Relaxed structures from a DFT study of O at the coincidence interface of Ru(0001) with O-terminated α-quartz SiO2(0001)

They can include metastable forms and reference structures, such as a clean host or a free molecule. Learned potentials proposed many of the starting structures, and made any amorphous part.

A periodic cell (O49Ru91Si20), relaxed in r2SCAN with the first 25 atoms held:
160
Lattice="9.4652 2.342 0 -6.7608 7.0261 0 0.3336 -0.0335 25.4261" pbc="T T T"
Si 2.09 1.326 21.896
Si 6.592 3.058 21.914
Si 3.557 6.033 21.892
Si -1.089 5.077 21.99
O 6.552 4.449 22.728
O 3.452 4.636 22.679
O 1.813 2.608 22.83
O -4.709 7.048 22.891
O 6.249 1.89 23.028
O -1.665 6.231 23.013
O 3.222 7.204 22.991
O -0.812 3.856 23.058
Ru -3.401 7.061 24.588
Ru -0.599 7.055 24.646
Ru 7.449 2.318 24.739
Ru -0.624 2.4 24.715
Ru 2.076 2.408 24.726
Ru 4.856 2.367 24.683
Ru -1.95 4.682 24.677
Ru 0.694 4.678 24.705
Ru 3.458 4.68 24.659
Ru 6.185 4.686 24.655
Ru 2.101 7.044 24.679
Ru -5.979 7.071 24.673
Ru 4.692 7.06 24.674
Ru 1.764 0.842 1.284
Ru -2.317 3.189 1.3
Ru 0.403 3.186 1.322
Ru 3.118 3.189 1.304
Ru 5.81 3.213 1.314
Ru 8.526 3.186 1.296
Ru -3.66 5.55 1.264
Ru 1.754 5.529 1.277
Ru 4.463 5.535 1.278
Ru -0.96 5.552 1.283
Ru -2.3 7.869 1.275
Ru 0.402 7.873 1.325
Ru 3.09 7.882 1.308
Ru 0.407 0.094 3.442
Ru -0.951 2.427 3.439
Ru 1.766 2.428 3.434
Ru 4.458 2.426 3.422
Ru 7.173 2.435 3.438
Ru -2.312 4.776 3.413
Ru 0.411 4.776 3.419
Ru 3.108 4.772 3.431
Ru 5.803 4.78 3.429
Ru -3.645 7.112 3.428
Ru -0.951 7.114 3.433
Ru 1.755 7.104 3.428
Ru 4.464 7.111 3.42
Ru 1.767 0.882 5.563
Ru -2.299 3.23 5.559
Ru 0.41 3.229 5.571
Ru 3.114 3.227 5.564
Ru 5.819 3.227 5.576
Ru 8.525 3.224 5.564
Ru -3.647 5.57 5.573
Ru -0.946 5.568 5.566
Ru 1.758 5.565 5.572
Ru 4.465 5.572 5.56
Ru -2.295 7.906 5.567
Ru 0.406 7.907 5.563
Ru 3.115 7.907 5.578
Ru 0.42 0.12 7.705
Ru -0.944 2.462 7.687
Ru 1.763 2.46 7.698
Ru 4.476 2.462 7.681
Ru 7.171 2.461 7.693
Ru -2.289 4.809 7.709
Ru 0.394 4.803 7.707
Ru 3.12 4.808 7.704
Ru 5.815 4.799 7.697
Ru -3.635 7.139 7.713
Ru -0.948 7.146 7.723
Ru 4.469 7.138 7.686
Ru 1.758 7.151 7.7
Ru 1.795 0.896 9.825
Ru -2.305 3.246 9.82
Ru 0.397 3.229 9.823
Ru 5.841 3.237 9.827
Ru 3.125 3.261 9.814
Ru 8.522 3.252 9.82
Ru 1.768 5.596 9.807
Ru 4.467 5.578 9.842
Ru 0.394 7.934 9.826
Ru 3.125 7.923 9.824
Ru -3.643 5.593 9.858
Ru -0.961 5.622 9.881
Ru -2.281 7.933 9.858
Ru 4.457 2.56 11.84
Ru 0.46 4.77 11.809
Ru 1.701 7.16 11.832
Ru 0.32 0.061 11.858
Ru -0.947 2.477 11.867
Ru 7.248 2.492 11.894
Ru 1.781 2.565 11.873
Ru -2.347 4.719 11.91
Ru 3.035 4.82 11.88
Ru 5.84 4.852 11.888
Ru 4.446 7.174 11.886
Ru -3.466 7.088 11.955
Ru -0.909 7.167 12.145
O 1.796 0.884 12.877
O 8.707 2.248 13.578
O -3.074 3.535 13.591
O 1.584 4.573 13.577
O 0.546 6.95 13.626
O 3.689 2.79 13.674
O -2.214 7.346 13.742
O -0.77 2.467 13.811
O 4.477 7.6 13.844
Si 0.992 5.709 14.608
Si -0.467 1.123 14.651
Si 4.345 1.693 14.662
Si -3.94 4.378 14.697
O 5.721 2.373 15.172
O 1.004 1.313 15.264
O -0.221 5.094 15.466
O -2.86 5.198 15.583
O 2.136 6.285 15.577
O 4.727 5.742 15.714
O 8.121 3.052 15.93
O 3.484 1.33 15.976
Si 6.695 2.541 16.44
Si -1.51 4.915 16.425
Si 1.971 1.153 16.522
Si 3.344 5.811 16.538
O -1.564 3.422 17.049
O 3.019 4.327 17.061
O 0.017 8.12 17.136
O -4.981 6.726 17.168
O 6.291 3.66 17.542
O -1.413 5.964 17.649
O 1.629 2.246 17.671
O 3.432 6.8 17.81
Si 7.194 4.85 18.19
Si 2.282 3.585 18.284
Si -0.757 7.292 18.279
Si 3.915 8.219 18.408
O 4.821 1.134 18.936
O 1.176 4.543 18.979
O 6.143 5.724 19.036
O 2.653 8.927 19.123
O -1.122 1.945 19.179
O 3.345 3.25 19.432
O 0.346 6.967 19.406
O -4.339 5.725 19.477
Si -0.41 0.811 20.08
Si 4.33 2.164 20.07
Si 1.153 5.748 20.063
Si -3.544 4.501 20.164
O 2.626 6.161 20.568
O 0.974 1.333 20.725
O 5.561 2.987 20.69
O -2.095 4.914 20.755
O 3.56 1.343 21.224
O 8.063 2.742 21.294
O 0.375 5.362 21.419
O 5.062 6.304 21.398

A periodic cell (O49Ru91Si20), relaxed in r2SCAN with the first 25 atoms held:
160
Lattice="9.4652 2.342 0 -6.7608 7.0261 0 0.3336 -0.0335 25.4261" pbc="T T T"
Si 2.09 1.326 21.896
Si 6.592 3.058 21.914
Si 3.557 6.033 21.892
Si -1.089 5.077 21.99
O 6.552 4.449 22.728
O 3.452 4.636 22.679
O 1.813 2.608 22.83
O -4.709 7.048 22.891
O 6.249 1.89 23.028
O -1.665 6.231 23.013
O 3.222 7.204 22.991
O -0.812 3.856 23.058
Ru -3.401 7.061 24.588
Ru -0.599 7.055 24.646
Ru 7.449 2.318 24.739
Ru -0.624 2.4 24.715
Ru 2.076 2.408 24.726
Ru 4.856 2.367 24.683
Ru -1.95 4.682 24.677
Ru 0.694 4.678 24.705
Ru 3.458 4.68 24.659
Ru 6.185 4.686 24.655
Ru 2.101 7.044 24.679
Ru -5.979 7.071 24.673
Ru 4.692 7.06 24.674
Ru 1.765 0.833 1.288
Ru -2.317 3.178 1.301
Ru 0.402 3.176 1.324
Ru 3.117 3.18 1.304
Ru 5.808 3.202 1.317
Ru 8.524 3.176 1.296
Ru -3.66 5.538 1.263
Ru -0.959 5.541 1.285
Ru 1.754 5.519 1.277
Ru 4.463 5.525 1.277
Ru -2.299 7.858 1.276
Ru 0.401 7.863 1.327
Ru 3.089 7.871 1.307
Ru -0.951 2.402 3.447
Ru 1.766 2.403 3.431
Ru 4.457 2.403 3.429
Ru 7.172 2.413 3.443
Ru 3.111 4.747 3.438
Ru -2.312 4.75 3.417
Ru 0.412 4.754 3.426
Ru 5.802 4.757 3.434
Ru -6.355 7.095 3.437
Ru -3.647 7.089 3.427
Ru -0.95 7.09 3.431
Ru 1.756 7.081 3.435
Ru 4.465 7.087 3.428
Ru 1.765 0.84 5.576
Ru -2.3 3.187 5.568
Ru 0.41 3.191 5.573
Ru 3.117 3.19 5.57
Ru 5.815 3.189 5.584
Ru 8.527 3.183 5.57
Ru -3.652 5.53 5.568
Ru -0.941 5.528 5.569
Ru 1.766 5.529 5.574
Ru 4.461 5.534 5.573
Ru -2.295 7.87 5.56
Ru 0.409 7.867 5.568
Ru 3.113 7.865 5.582
Ru -0.942 2.405 7.7
Ru 1.759 2.399 7.69
Ru 4.479 2.399 7.699
Ru 7.173 2.409 7.698
Ru -2.28 4.743 7.688
Ru 5.816 4.743 7.711
Ru 0.409 4.753 7.708
Ru 3.119 4.75 7.728
Ru -6.337 7.093 7.709
Ru -3.637 7.097 7.697
Ru -0.949 7.091 7.699
Ru 1.761 7.094 7.721
Ru 4.475 7.081 7.724
Ru -2.29 3.176 9.816
Ru 0.403 3.174 9.814
Ru 3.129 3.182 9.823
Ru 8.527 3.191 9.817
Ru -3.621 5.554 9.829
Ru 0.386 7.863 9.846
Ru 3.121 7.857 9.826
Ru 1.81 0.83 9.858
Ru 5.817 3.17 9.876
Ru 1.782 5.528 9.852
Ru 4.46 5.516 9.871
Ru -0.941 5.558 9.853
Ru -2.289 7.861 9.867
Ru 0.367 0.064 11.819
Ru 1.741 2.414 11.839
Ru -2.301 4.663 11.848
Ru 0.425 4.681 11.827
Ru -0.928 2.401 11.874
Ru 7.265 2.418 11.88
Ru 4.449 2.487 11.909
Ru 5.881 4.792 11.895
Ru 1.649 7.12 11.936
Ru 4.548 7.205 11.9
Ru 3.103 4.6 11.98
Ru -3.681 7.011 12.029
Ru -0.85 7.049 12.012
O 3.149 6.3 12.939
O -2.239 7.972 13.375
O -3.052 3.73 13.566
O 1.273 4.417 13.649
O 2.126 9.158 13.588
O 3.843 3.32 13.741
O -4.472 5.9 13.718
O 0.379 6.891 13.697
O -0.905 2.341 13.838
Si -0.384 1.038 14.626
Si 4.436 2.105 14.623
Si -3.761 4.739 14.632
Si 0.919 5.66 14.646
O 1.147 1.313 15.082
O 5.894 2.528 15.143
O 4.724 6.186 15.541
O 2.126 6.284 15.505
O -2.684 5.436 15.603
O -0.124 5.092 15.717
O 3.581 1.554 15.86
O 8.32 2.945 15.988
Si 2.061 1.357 16.405
Si 3.401 6.038 16.442
Si 6.838 2.537 16.458
Si -1.467 4.981 16.564
O -1.647 3.465 17.075
O 3.313 4.562 17.091
O -0.009 8.089 17.095
O -4.822 7.02 17.24
O 1.67 2.576 17.394
O 6.411 3.631 17.572
O 3.431 7.086 17.659
O -1.416 5.973 17.833
Si 2.386 3.797 18.176
Si 7.175 4.895 18.242
Si -0.757 7.358 18.326
Si -5.496 6.081 18.367
O 1.257 4.757 18.831
O 4.816 1.245 18.897
O 6.066 5.748 19.033
O 2.664 9.087 19.047
O -1.129 2.087 19.266
O 3.292 3.29 19.399
O -4.349 5.784 19.476
O 0.342 7.108 19.48
Si 1.155 5.836 20.041
Si -0.421 0.89 20.09
Si 4.299 2.231 20.058
Si -3.571 4.543 20.162
O 2.625 6.209 20.574
O 0.966 1.367 20.741
O 5.531 3.034 20.705
O -2.119 4.925 20.764
O 3.544 1.368 21.191
O 8.049 2.739 21.266
O 0.359 5.321 21.345
O 5.053 6.328 21.398

A periodic cell (O49Ru91Si20), relaxed in r2SCAN with the first 25 atoms held:
160
Lattice="9.4652 2.342 0 -6.7608 7.0261 0 0.3336 -0.0335 25.4261" pbc="T T T"
Si 2.09 1.326 21.896
Si 6.592 3.058 21.914
Si 3.557 6.033 21.892
Si -1.089 5.077 21.99
O 6.552 4.449 22.728
O 3.452 4.636 22.679
O 1.813 2.608 22.83
O -4.709 7.048 22.891
O 6.249 1.89 23.028
O -1.665 6.231 23.013
O 3.222 7.204 22.991
O -0.812 3.856 23.058
Ru -3.401 7.061 24.588
Ru -0.599 7.055 24.646
Ru 7.449 2.318 24.739
Ru -0.624 2.4 24.715
Ru 2.076 2.408 24.726
Ru 4.856 2.367 24.683
Ru -1.95 4.682 24.677
Ru 0.694 4.678 24.705
Ru 3.458 4.68 24.659
Ru 6.185 4.686 24.655
Ru 2.101 7.044 24.679
Ru -5.979 7.071 24.673
Ru 4.692 7.06 24.674
Ru 1.764 0.832 1.288
Ru -2.319 3.179 1.302
Ru 0.401 3.176 1.325
Ru 3.117 3.181 1.305
Ru 5.806 3.203 1.317
Ru 8.522 3.176 1.296
Ru -3.662 5.537 1.264
Ru -0.96 5.542 1.286
Ru 1.753 5.519 1.279
Ru 4.462 5.526 1.278
Ru -2.301 7.858 1.278
Ru 0.399 7.864 1.328
Ru 3.088 7.871 1.31
Ru -0.954 2.403 3.445
Ru 1.764 2.404 3.432
Ru 4.454 2.403 3.432
Ru 7.168 2.415 3.444
Ru 3.107 4.748 3.443
Ru -2.316 4.751 3.418
Ru 0.409 4.753 3.425
Ru 5.799 4.756 3.441
Ru -6.357 7.097 3.435
Ru -3.651 7.089 3.428
Ru -0.954 7.091 3.433
Ru 1.752 7.082 3.431
Ru 4.46 7.088 3.435
Ru 1.761 0.842 5.579
Ru -2.304 3.19 5.57
Ru 0.406 3.187 5.575
Ru 3.11 3.188 5.576
Ru 5.808 3.188 5.586
Ru 8.519 3.185 5.572
Ru -3.658 5.533 5.573
Ru -0.95 5.53 5.567
Ru 1.756 5.527 5.578
Ru 4.458 5.533 5.57
Ru -2.304 7.869 5.568
Ru 0.399 7.871 5.565
Ru 3.109 7.872 5.586
Ru 0.418 0.07 7.712
Ru -0.955 2.408 7.705
Ru 1.76 2.399 7.707
Ru 4.471 2.399 7.712
Ru 7.153 2.413 7.71
Ru 0.396 4.747 7.703
Ru 3.119 4.748 7.719
Ru 5.813 4.738 7.71
Ru -2.299 4.75 7.687
Ru -3.647 7.09 7.723
Ru -0.961 7.097 7.711
Ru 1.747 7.1 7.688
Ru 4.467 7.083 7.723
Ru -2.312 3.175 9.836
Ru 0.389 3.163 9.814
Ru 8.511 3.194 9.819
Ru 1.762 5.525 9.809
Ru -0.962 5.556 9.838
Ru 3.106 7.849 9.811
Ru 0.372 7.872 9.837
Ru 1.796 0.827 9.87
Ru 3.125 3.191 9.851
Ru 5.798 3.182 9.918
Ru -3.659 5.541 9.869
Ru 4.457 5.506 9.853
Ru -2.303 7.853 9.896
Ru 0.424 4.718 11.793
Ru -6.408 7.041 11.815
Ru 1.681 7.101 11.827
Ru -0.926 2.401 11.87
Ru 1.75 2.423 11.857
Ru 7.254 2.443 11.899
Ru -2.28 4.69 11.866
Ru 2.937 4.691 11.917
Ru 4.425 7.196 11.92
Ru 4.435 2.45 11.955
Ru 5.903 4.757 12.007
Ru -0.845 7.03 12.005
Ru -3.708 6.977 12.06
O 4.329 5.525 12.963
O -2.208 7.836 13.399
O 8.887 2.144 13.589
O -2.794 3.776 13.626
O 1.462 4.525 13.582
O -4.489 5.794 13.738
O 0.478 6.934 13.656
O -0.7 2.379 13.817
O 3.636 3.041 13.767
Si -0.312 1.04 14.62
Si 1.056 5.735 14.607
Si 4.423 1.956 14.65
Si -3.64 4.721 14.656
O 1.217 1.222 15.114
O 5.863 2.518 15.114
O 2.332 6.346 15.375
O -2.557 5.503 15.563
O 0.03 5.146 15.695
O 4.916 6.181 15.66
O 3.651 1.42 15.949
O 8.31 3.007 15.947
Si 2.109 1.296 16.448
Si 6.832 2.591 16.415
Si 3.508 6.039 16.433
Si -1.343 5.024 16.521
O -1.552 3.511 17.044
O 3.306 4.558 17.043
O 0.031 8.159 17.098
O -4.81 6.978 17.295
O 1.708 2.551 17.389
O 6.411 3.713 17.502
O 3.437 7.055 17.679
O -1.319 6.002 17.799
Si -2.247 2.601 18.191
Si 2.405 3.795 18.152
Si -0.707 7.396 18.316
Si -5.51 6.05 18.405
O 1.275 4.75 18.819
O 4.844 1.241 18.904
O 6.111 5.798 18.986
O 2.647 9.071 19.058
O -1.118 2.085 19.23
O 3.325 3.302 19.371
O -4.379 5.776 19.532
O 0.387 7.125 19.468
Si 1.164 5.831 20.028
Si -0.424 0.896 20.08
Si 4.307 2.234 20.051
Si -3.567 4.532 20.165
O 2.629 6.203 20.574
O 0.965 1.368 20.738
O 5.533 3.039 20.706
O -2.123 4.924 20.773
O 3.539 1.378 21.18
O 8.049 2.757 21.262
O 0.352 5.321 21.326
O 5.059 6.281 21.386

A periodic cell (O49Ru91Si20), relaxed in r2SCAN with the first 25 atoms held:
160
Lattice="9.4652 2.342 0 -6.7608 7.0261 0 0.3336 -0.0335 25.4261" pbc="T T T"
Si 2.09 1.326 21.896
Si 6.592 3.058 21.914
Si 3.557 6.033 21.892
Si -1.089 5.077 21.99
O 6.552 4.449 22.728
O 3.452 4.636 22.679
O 1.813 2.608 22.83
O -4.709 7.048 22.891
O 6.249 1.89 23.028
O -1.665 6.231 23.013
O 3.222 7.204 22.991
O -0.812 3.856 23.058
Ru -3.401 7.061 24.588
Ru -0.599 7.055 24.646
Ru 7.449 2.318 24.739
Ru -0.624 2.4 24.715
Ru 2.076 2.408 24.726
Ru 4.856 2.367 24.683
Ru -1.95 4.682 24.677
Ru 0.694 4.678 24.705
Ru 3.458 4.68 24.659
Ru 6.185 4.686 24.655
Ru 2.101 7.044 24.679
Ru -5.979 7.071 24.673
Ru 4.692 7.06 24.674
Ru 1.757 0.825 1.29
Ru -2.326 3.17 1.301
Ru 0.395 3.167 1.325
Ru 3.109 3.172 1.306
Ru 5.798 3.193 1.314
Ru 8.515 3.169 1.296
Ru -3.668 5.53 1.261
Ru -0.969 5.532 1.285
Ru 1.745 5.511 1.279
Ru 4.455 5.517 1.28
Ru -2.308 7.85 1.278
Ru 0.393 7.855 1.329
Ru 3.08 7.862 1.311
Ru -0.972 2.384 3.445
Ru 1.749 2.383 3.435
Ru 4.438 2.38 3.436
Ru 7.148 2.393 3.448
Ru -2.333 4.73 3.424
Ru 0.391 4.734 3.427
Ru 3.091 4.727 3.438
Ru 5.782 4.736 3.438
Ru -6.375 7.076 3.435
Ru -3.667 7.07 3.431
Ru -0.971 7.07 3.429
Ru 1.737 7.061 3.435
Ru 4.446 7.068 3.428
Ru 1.737 0.808 5.574
Ru -2.332 3.156 5.571
Ru 0.377 3.155 5.572
Ru 3.087 3.155 5.579
Ru 5.779 3.151 5.58
Ru 8.492 3.15 5.57
Ru -3.678 5.499 5.569
Ru -0.98 5.498 5.57
Ru 1.729 5.491 5.573
Ru 4.435 5.499 5.577
Ru -2.326 7.832 5.583
Ru 0.374 7.837 5.568
Ru 3.087 7.835 5.582
Ru 4.425 2.35 7.739
Ru -0.988 2.358 7.689
Ru 1.721 2.354 7.692
Ru 7.126 2.369 7.704
Ru -2.331 4.702 7.722
Ru 0.364 4.706 7.703
Ru 3.087 4.708 7.713
Ru 5.771 4.697 7.715
Ru -3.686 7.045 7.726
Ru -0.986 7.044 7.717
Ru 1.724 7.046 7.691
Ru 4.434 7.033 7.713
Ru -6.391 7.052 7.694
Ru 1.727 0.779 9.843
Ru -2.352 3.108 9.831
Ru 0.347 3.111 9.817
Ru 3.055 3.139 9.842
Ru 8.459 3.138 9.838
Ru 1.732 5.467 9.818
Ru 0.368 7.826 9.831
Ru 3.074 7.802 9.8
Ru 5.76 3.117 9.873
Ru 4.42 5.437 9.882
Ru -3.684 5.478 9.856
Ru -0.992 5.486 9.863
Ru -2.351 7.787 9.914
Ru 0.414 4.636 11.815
Ru -6.468 6.989 11.823
Ru 1.696 6.994 11.832
Ru 1.709 2.311 11.857
Ru 7.138 2.339 11.942
Ru -0.972 2.352 11.887
Ru 4.359 2.369 11.897
Ru -2.343 4.53 11.934
Ru 4.37 7.061 11.862
Ru 2.986 4.655 11.956
Ru 5.766 4.747 12.024
Ru -3.865 7.013 12.046
Ru -0.825 7.067 11.99
O -2.301 6.235 12.955
O 5.604 1.65 13.509
O 4.313 3.776 13.547
O -3.047 3.608 13.629
O 1.576 4.306 13.616
O 0.661 6.72 13.597
O 2.158 9.132 13.636
O -4.727 5.639 13.698
O -0.829 2.323 13.841
Si -0.292 1.026 14.634
Si 4.83 2.613 14.598
Si -3.867 4.609 14.633
Si 1.02 5.495 14.611
O 1.272 1.281 14.997
O -0.288 4.975 15.371
O 3.725 1.832 15.49
O 4.629 5.999 15.489
O 5.921 3.268 15.556
O -2.858 5.337 15.661
O 2.044 6.042 15.72
O 8.464 3.01 16.046
Si 2.278 1.591 16.214
Si -1.485 4.957 16.433
Si 3.426 6.145 16.536
Si 6.994 2.745 16.636
O 1.876 2.94 17.022
O -0.031 8.22 16.982
O -1.561 3.481 17.086
O -4.537 7.424 17.31
O 3.549 7.532 17.328
O 3.501 4.922 17.575
O -1.274 6.016 17.626
O 6.756 3.607 17.97
Si 2.456 3.873 18.211
Si -5.384 6.398 18.248
Si -0.662 7.381 18.214
Si -2.143 2.718 18.385
O 4.922 1.159 18.944
O 9.479 2.353 18.876
O 1.22 4.635 18.921
O 6.111 5.916 18.992
O 3.235 3.068 19.345
O 0.494 7.092 19.303
O -4.385 5.904 19.438
O -0.995 2.418 19.484
Si 1.163 5.819 20.024
Si -0.412 1.023 20.072
Si 4.321 2.141 20.067
Si -3.601 4.671 20.147
O 2.636 6.17 20.561
O 5.474 3.033 20.746
O 0.98 1.358 20.766
O -2.145 5.016 20.773
O 3.557 1.303 21.212
O 8.015 2.762 21.166
O 0.333 5.414 21.342
O 5.034 6.39 21.362

A periodic cell (O49Ru91Si20), relaxed in r2SCAN with the first 25 atoms held:
160
Lattice="9.4652 2.342 0 -6.7608 7.0261 0 0.3336 -0.0335 25.4261" pbc="T T T"
Si 2.09 1.326 21.896
Si 6.592 3.058 21.914
Si 3.557 6.033 21.892
Si -1.089 5.077 21.99
O 6.552 4.449 22.728
O 3.452 4.636 22.679
O 1.813 2.608 22.83
O -4.709 7.048 22.891
O 6.249 1.89 23.028
O -1.665 6.231 23.013
O 3.222 7.204 22.991
O -0.812 3.856 23.058
Ru -3.401 7.061 24.588
Ru -0.599 7.055 24.646
Ru 7.449 2.318 24.739
Ru -0.624 2.4 24.715
Ru 2.076 2.408 24.726
Ru 4.856 2.367 24.683
Ru -1.95 4.682 24.677
Ru 0.694 4.678 24.705
Ru 3.458 4.68 24.659
Ru 6.185 4.686 24.655
Ru 2.101 7.044 24.679
Ru -5.979 7.071 24.673
Ru 4.692 7.06 24.674
Ru 1.757 0.826 1.289
Ru -2.325 3.172 1.296
Ru 0.395 3.168 1.322
Ru 3.11 3.173 1.304
Ru 5.8 3.196 1.312
Ru 8.516 3.17 1.293
Ru -3.667 5.532 1.263
Ru -0.968 5.535 1.285
Ru 1.747 5.513 1.277
Ru 4.456 5.519 1.277
Ru -2.307 7.852 1.277
Ru 0.393 7.857 1.327
Ru 3.081 7.865 1.308
Ru -0.968 2.387 3.443
Ru 1.75 2.388 3.428
Ru 4.44 2.389 3.43
Ru 7.153 2.399 3.443
Ru -2.33 4.733 3.416
Ru 0.394 4.738 3.42
Ru 3.096 4.732 3.429
Ru 5.785 4.739 3.436
Ru -6.373 7.082 3.433
Ru -3.664 7.074 3.429
Ru -0.969 7.075 3.427
Ru 1.74 7.067 3.428
Ru 4.45 7.071 3.421
Ru 1.739 0.816 5.575
Ru -2.327 3.159 5.565
Ru 0.384 3.159 5.566
Ru 3.093 3.161 5.578
Ru 5.788 3.165 5.577
Ru 8.495 3.159 5.575
Ru -3.676 5.506 5.57
Ru -0.972 5.501 5.558
Ru 1.739 5.498 5.563
Ru 4.441 5.505 5.571
Ru -2.323 7.848 5.566
Ru 0.378 7.843 5.558
Ru 3.091 7.846 5.577
Ru -0.985 2.374 7.7
Ru 1.733 2.362 7.692
Ru 4.437 2.368 7.734
Ru 7.13 2.372 7.701
Ru -2.324 4.708 7.696
Ru 0.367 4.719 7.679
Ru 3.096 4.713 7.704
Ru 5.777 4.704 7.731
Ru 4.445 7.046 7.702
Ru -6.374 7.065 7.699
Ru -3.669 7.066 7.718
Ru -0.998 7.054 7.68
Ru 1.735 7.057 7.676
Ru 1.758 0.798 9.85
Ru -2.357 3.131 9.829
Ru 0.362 3.138 9.791
Ru 3.073 3.151 9.849
Ru 8.458 3.158 9.81
Ru -3.675 5.51 9.844
Ru -0.994 5.499 9.835
Ru 1.74 5.482 9.799
Ru 0.349 7.796 9.777
Ru 3.083 7.816 9.78
Ru 5.762 3.149 9.897
Ru 4.438 5.463 9.895
Ru -2.338 7.82 9.884
Ru -2.339 4.634 11.846
Ru 0.393 4.691 11.804
Ru -6.421 6.99 11.79
Ru 1.666 7.074 11.781
Ru 4.432 7.124 11.845
Ru 7.181 2.255 11.888
Ru -0.873 2.397 11.912
Ru 1.619 2.363 11.873
Ru 4.36 2.457 11.923
Ru 2.972 4.693 11.909
Ru -3.729 6.972 12.03
Ru -0.889 7.018 11.954
Ru 5.571 4.815 12.256
O 7.144 3.846 12.942
O -2.23 8.016 13.452
O -2.842 3.786 13.633
O 1.676 4.673 13.589
O -4.491 5.774 13.643
O 0.537 7.017 13.58
O 0.18 2.356 13.665
O 4.387 3.503 13.724
O 2.517 9.118 13.682
Si 0.124 1.017 14.619
Si 4.744 2.177 14.626
Si -3.699 4.753 14.63
Si 1.075 5.826 14.571
O 6.261 2.334 15.098
O 1.591 1.009 15.286
O -0.127 5.188 15.427
O 4.768 6.118 15.434
O -2.717 5.531 15.645
O 2.168 6.446 15.576
O 8.568 3.284 15.878
O 3.888 1.877 15.952
Si 7.145 2.732 16.388
Si 3.52 6.304 16.44
Si 2.396 1.594 16.533
Si -1.351 5.194 16.463
O 1.823 2.988 17.121
O -1.459 3.756 17.171
O 6.533 3.92 17.3
O 3.793 7.635 17.284
O 0.415 8.435 17.307
O 3.418 5.038 17.419
O -1.162 6.33 17.574
O 2.336 0.535 17.739
Si -2.198 2.73 18.171
Si 2.426 4.035 18.198
Si -0.554 7.62 18.308
Si -5.287 6.369 18.407
O 4.952 1.437 18.843
O 1.193 4.836 18.874
O 6.094 5.816 18.983
O 2.756 9.17 19.023
O -1.114 2.13 19.213
O 3.242 3.315 19.376
O -4.319 5.815 19.57
O 0.359 7.207 19.57
Si 4.286 2.289 20.036
Si -0.424 0.941 20.064
Si 1.139 5.905 20.09
Si -3.558 4.536 20.177
O 2.639 6.225 20.569
O 0.925 1.417 20.784
O 5.466 3.099 20.764
O -2.09 4.894 20.754
O 3.514 1.362 21.114
O 8.012 2.747 21.193
O 0.369 5.375 21.396
O 5.063 6.292 21.394
